Relaxed structures: P-3m1 Co2AlSi2(11-20) on Fm-3m TiN(100)

3 cells of Co2AlSi2(11-20) on 10 of TiN(100), with [1-100] along [01-3]; the film is strained by −0.5% and −2.6% in the plane and +1.1% along its normal. The learned potential PET-MAD placed the film on the substrate, for up to three pairs of terminations. DFT then relaxed up to 6 Å on each side of the interface, with the rest of the substrate held and the rest of the film rigid, and the same atoms of each slab alone.

The interface (18 Al, 36 Co, 60 N, 36 Si and 60 Ti atoms), relaxed in r2SCAN+rVV10:
210
Lattice="2.9929 5.9858 0 -11.9716 5.9858 0 0 0 38.4" pbc="T T F"
N -5.984 2.993 7.673
N -2.991 2.993 7.673
N 0.001 2.992 7.673
N -11.97 5.985 7.673
N -8.977 5.985 7.673
N -5.984 5.985 7.673
N -2.991 5.985 7.673
N 0.001 5.985 7.673
N -8.977 8.978 7.673
N -5.984 8.978 7.673
Ti -1.496 1.494 7.855
Ti -7.482 4.487 7.855
Ti -4.489 4.487 7.855
Ti -1.496 4.487 7.855
Ti 1.497 4.487 7.855
Ti -10.475 7.48 7.855
Ti -7.482 7.48 7.855
Ti -4.489 7.48 7.855
Ti -1.496 7.48 7.855
Ti -7.482 10.473 7.855
N -1.497 1.495 9.836
N -7.482 4.488 9.836
N -4.49 4.488 9.836
N -1.497 4.488 9.836
N 1.496 4.488 9.836
N -10.475 7.48 9.836
N -7.482 7.48 9.836
N -4.49 7.48 9.836
N -1.497 7.48 9.836
N -7.482 10.473 9.836
Ti -2.995 2.991 9.856
Ti -0.002 2.991 9.856
Ti -8.981 5.984 9.856
Ti -5.988 5.984 9.856
Ti -2.995 5.984 9.856
Ti -0.002 5.984 9.856
Ti 2.991 5.984 9.856
Ti -8.981 8.977 9.856
Ti -5.988 8.977 9.856
Ti -2.995 8.977 9.856
Ti -1.499 1.496 11.936
Ti -7.485 4.489 11.936
Ti -4.492 4.489 11.936
Ti -1.499 4.489 11.936
Ti 1.494 4.489 11.936
Ti -10.478 7.482 11.936
Ti -7.485 7.482 11.936
Ti -4.492 7.482 11.936
Ti -1.499 7.482 11.936
Ti -7.485 10.475 11.936
N -2.993 2.992 11.966
N 0 2.992 11.966
N -8.979 5.984 11.966
N -5.986 5.984 11.966
N -2.993 5.984 11.966
N 0 5.984 11.966
N 2.992 5.984 11.966
N -8.979 8.977 11.966
N -5.986 8.977 11.966
N -2.993 8.977 11.966
Ti -5.981 2.992 14.05
N -7.479 4.494 14.039
N -1.503 4.484 14.039
Ti -3.001 5.986 14.049
N -10.477 7.482 14.041
N -4.486 7.486 14.04
N -1.503 7.477 14.04
N -1.505 1.488 14.064
Ti -2.997 2.989 14.088
Ti 0.002 2.985 14.081
N -4.491 4.489 14.062
N 1.495 4.488 14.067
Ti -8.983 5.992 14.081
Ti -5.984 5.989 14.088
Ti -0.009 5.979 14.072
Ti 2.99 5.983 14.068
N -7.477 7.49 14.064
Ti -8.979 8.98 14.068
Ti -5.98 8.985 14.072
N -7.484 10.476 14.067
Ti -1.505 1.464 16.173
N -5.977 3.006 16.201
N -3.01 2.975 16.212
N -0.018 2.978 16.185
Ti -7.442 4.485 16.151
Ti -4.49 4.489 16.212
Ti -1.539 4.493 16.15
Ti 1.506 4.468 16.177
N -8.963 6 16.185
N -5.971 6.003 16.212
N -3.004 5.972 16.2
N -0.014 5.965 16.202
N 2.983 5.981 16.233
Ti -10.477 7.482 16.157
Ti -7.476 7.514 16.172
Ti -4.452 7.48 16.155
Ti -1.537 7.483 16.155
N -8.972 8.982 16.233
N -5.974 8.999 16.202
Ti -7.495 10.495 16.177
Ti -0.021 2.952 18.208
N -1.543 4.445 18.198
N -7.438 4.533 18.198
Ti -8.96 6.025 18.207
N -10.476 7.482 18.235
N -4.464 7.509 18.178
N -1.523 7.455 18.178
N -1.549 1.444 18.337
Ti -2.993 2.942 18.268
N 1.474 4.464 18.276
Ti -0.066 5.929 18.268
Ti -5.987 6.037 18.268
N -7.431 7.534 18.338
Ti -5.923 9.035 18.268
N -7.461 10.5 18.277
N -4.49 4.489 18.387
Ti 2.99 5.986 18.385
Ti -8.977 8.977 18.385
Ti -2.962 5.998 18.532
Ti -3.026 8.966 18.528
Co 1.181 4.397 20.178
Co -7.165 10.568 20.18
Co -1.876 1.072 20.291
Co -7.1 7.909 20.294
Al -4.489 4.489 20.514
Al -0.221 2.628 20.874
Si -0.825 5.293 20.915
Co -2.827 6.222 20.883
Al -8.756 6.353 20.873
Si -4.947 7.144 20.892
Si -1.036 7.821 20.893
Co -3.158 8.743 20.883
Si -5.158 9.673 20.915
Si -8.991 9.198 21.01
Si -8.966 11.754 21.01
Co -0.339 1.226 22.719
Co -4.322 3.203 22.745
Al 1.064 5.511 22.663
Co -4.655 5.776 22.745
Co -8.638 7.754 22.72
Al -7.048 9.455 22.663
Si -2.347 2.256 22.814
Co -0.57 3.874 22.78
Si -6.382 4.173 22.772
Si -2.595 4.806 22.772
Co -8.407 5.106 22.779
Si -6.63 6.724 22.813
Al -2.992 7.483 22.845
Si -10.375 6.228 23.033
Si -10.573 8.737 23.033
Co 1.144 4.186 24.724
Co 0.881 6.811 24.683
Co -6.865 8.154 24.683
Co -7.128 10.779 24.724
Al -0.533 2.519 24.779
Al -4.489 4.49 24.751
Si -0.882 5.21 24.773
Co -2.859 6.164 24.75
Al -8.444 6.46 24.779
Si -4.897 7.164 24.77
Si -1.086 7.801 24.771
Co -3.125 8.801 24.75
Si -5.101 9.756 24.773
Si 2.874 5.785 24.854
Si -8.858 9.181 24.854
Co -0.358 1.181 26.715
Si -2.396 2.178 26.742
Si 1.401 2.814 26.74
Co -4.348 3.176 26.715
Co -0.638 3.807 26.715
Si -6.386 4.173 26.742
Si -2.59 4.809 26.74
Co -8.339 5.171 26.715
Al 0.999 5.486 26.721
Co -4.628 5.803 26.715
Si -10.377 6.168 26.742
Si -6.58 6.804 26.74
Al -2.991 7.482 26.721
Co -8.619 7.798 26.715
Al -6.982 9.477 26.721
Al -0.499 2.494 28.661
Co 1.153 4.185 28.662
Al -4.489 4.489 28.661
Si -0.878 5.178 28.737
Si 2.878 5.797 28.739
Co -2.837 6.18 28.662
Al -8.48 6.484 28.661
Co 0.846 6.787 28.659
Si -4.869 7.173 28.737
Si -1.112 7.793 28.739
Co -6.828 8.176 28.662
Co -3.145 8.782 28.659
Si -8.859 9.168 28.737
Si -5.103 9.788 28.739
Co -7.135 10.778 28.659
Co -0.39 1.206 30.592
Si -2.384 2.244 30.594
Co -4.38 3.201 30.592
Co -0.603 3.78 30.592
Si -6.375 4.239 30.594
Si -2.597 4.74 30.593
Co -8.371 5.197 30.592
Co -4.594 5.775 30.592
Si -10.365 6.234 30.594
Si -6.587 6.735 30.593
Co -8.584 7.77 30.592
Si -10.578 8.731 30.593
Al 0.992 5.491 30.792
Al -2.999 7.486 30.792
Al -6.989 9.481 30.792

The strained slab of P-3m1 Co2AlSi2(11-20) alone (18 Al, 36 Co and 36 Si atoms), relaxed in r2SCAN+rVV10:
90
Lattice="2.9929 5.9858 0 -11.9716 5.9858 0 0 0 24" pbc="T T F"
Al -0.497 2.496 6.954
Al -4.488 4.491 6.954
Al -8.478 6.486 6.954
Co 1.107 4.207 7.138
Si -0.897 5.228 7.138
Co -2.883 6.203 7.138
Co 0.892 6.77 7.139
Si -4.887 7.223 7.138
Si -1.094 7.745 7.138
Co -6.874 8.198 7.138
Co -3.099 8.765 7.139
Si -8.878 9.219 7.138
Si -5.085 9.741 7.138
Co -7.09 10.76 7.139
Si -9.076 11.736 7.138
Si -2.38 2.185 9.009
Si 1.387 2.807 9.01
Si -6.371 4.181 9.01
Si -2.604 4.802 9.01
Si -10.361 6.176 9.01
Si -6.594 6.797 9.01
Co -0.342 1.203 9.076
Co -4.333 3.198 9.077
Co -0.651 3.79 9.076
Co -8.323 5.193 9.076
Al 0.999 5.489 9.072
Co -4.642 5.785 9.076
Al -2.991 7.484 9.072
Co -8.632 7.78 9.076
Al -6.982 9.48 9.072
Al -0.498 2.496 11.023
Co 1.134 4.177 11.018
Al -4.488 4.491 11.023
Si -0.904 5.176 11.01
Co -2.856 6.173 11.018
Al -8.478 6.487 11.023
Co 0.865 6.8 11.019
Si -4.895 7.172 11.01
Si -1.086 7.797 11.01
Co -6.847 8.168 11.018
Co -3.126 8.795 11.018
Si -8.886 9.167 11.01
Si -5.077 9.792 11.01
Co -7.116 10.791 11.019
Si -9.068 11.787 11.01
Co -0.357 1.182 12.97
Si -2.395 2.179 12.996
Si 1.401 2.815 12.995
Co -4.347 3.177 12.97
Co -0.637 3.809 12.97
Si -6.386 4.174 12.996
Si -2.589 4.81 12.995
Co -8.338 5.173 12.97
Al 1 5.488 12.976
Co -4.628 5.804 12.97
Si -10.376 6.17 12.996
Si -6.58 6.806 12.995
Al -2.991 7.483 12.976
Co -8.618 7.799 12.97
Al -6.981 9.478 12.976
Al -0.498 2.495 14.916
Co 1.154 4.186 14.916
Al -4.489 4.49 14.916
Co -2.837 6.182 14.916
Al -8.479 6.485 14.916
Co 0.846 6.789 14.914
Co -6.827 8.177 14.916
Co -3.144 8.784 14.914
Co -7.135 10.779 14.914
Si -0.877 5.179 14.991
Si 2.879 5.799 14.993
Si -4.868 7.175 14.991
Si -1.111 7.794 14.993
Si -8.859 9.17 14.991
Si -5.102 9.789 14.993
Co -0.389 1.207 16.847
Si -2.384 2.245 16.849
Co -4.379 3.202 16.847
Co -0.602 3.781 16.846
Si -6.374 4.24 16.849
Si -2.596 4.741 16.848
Co -8.37 5.198 16.847
Co -4.593 5.776 16.846
Si -10.365 6.235 16.849
Si -6.586 6.737 16.848
Co -8.583 7.772 16.846
Si -10.577 8.732 16.848
Al 0.993 5.492 17.047
Al -2.998 7.487 17.047
Al -6.989 9.483 17.047
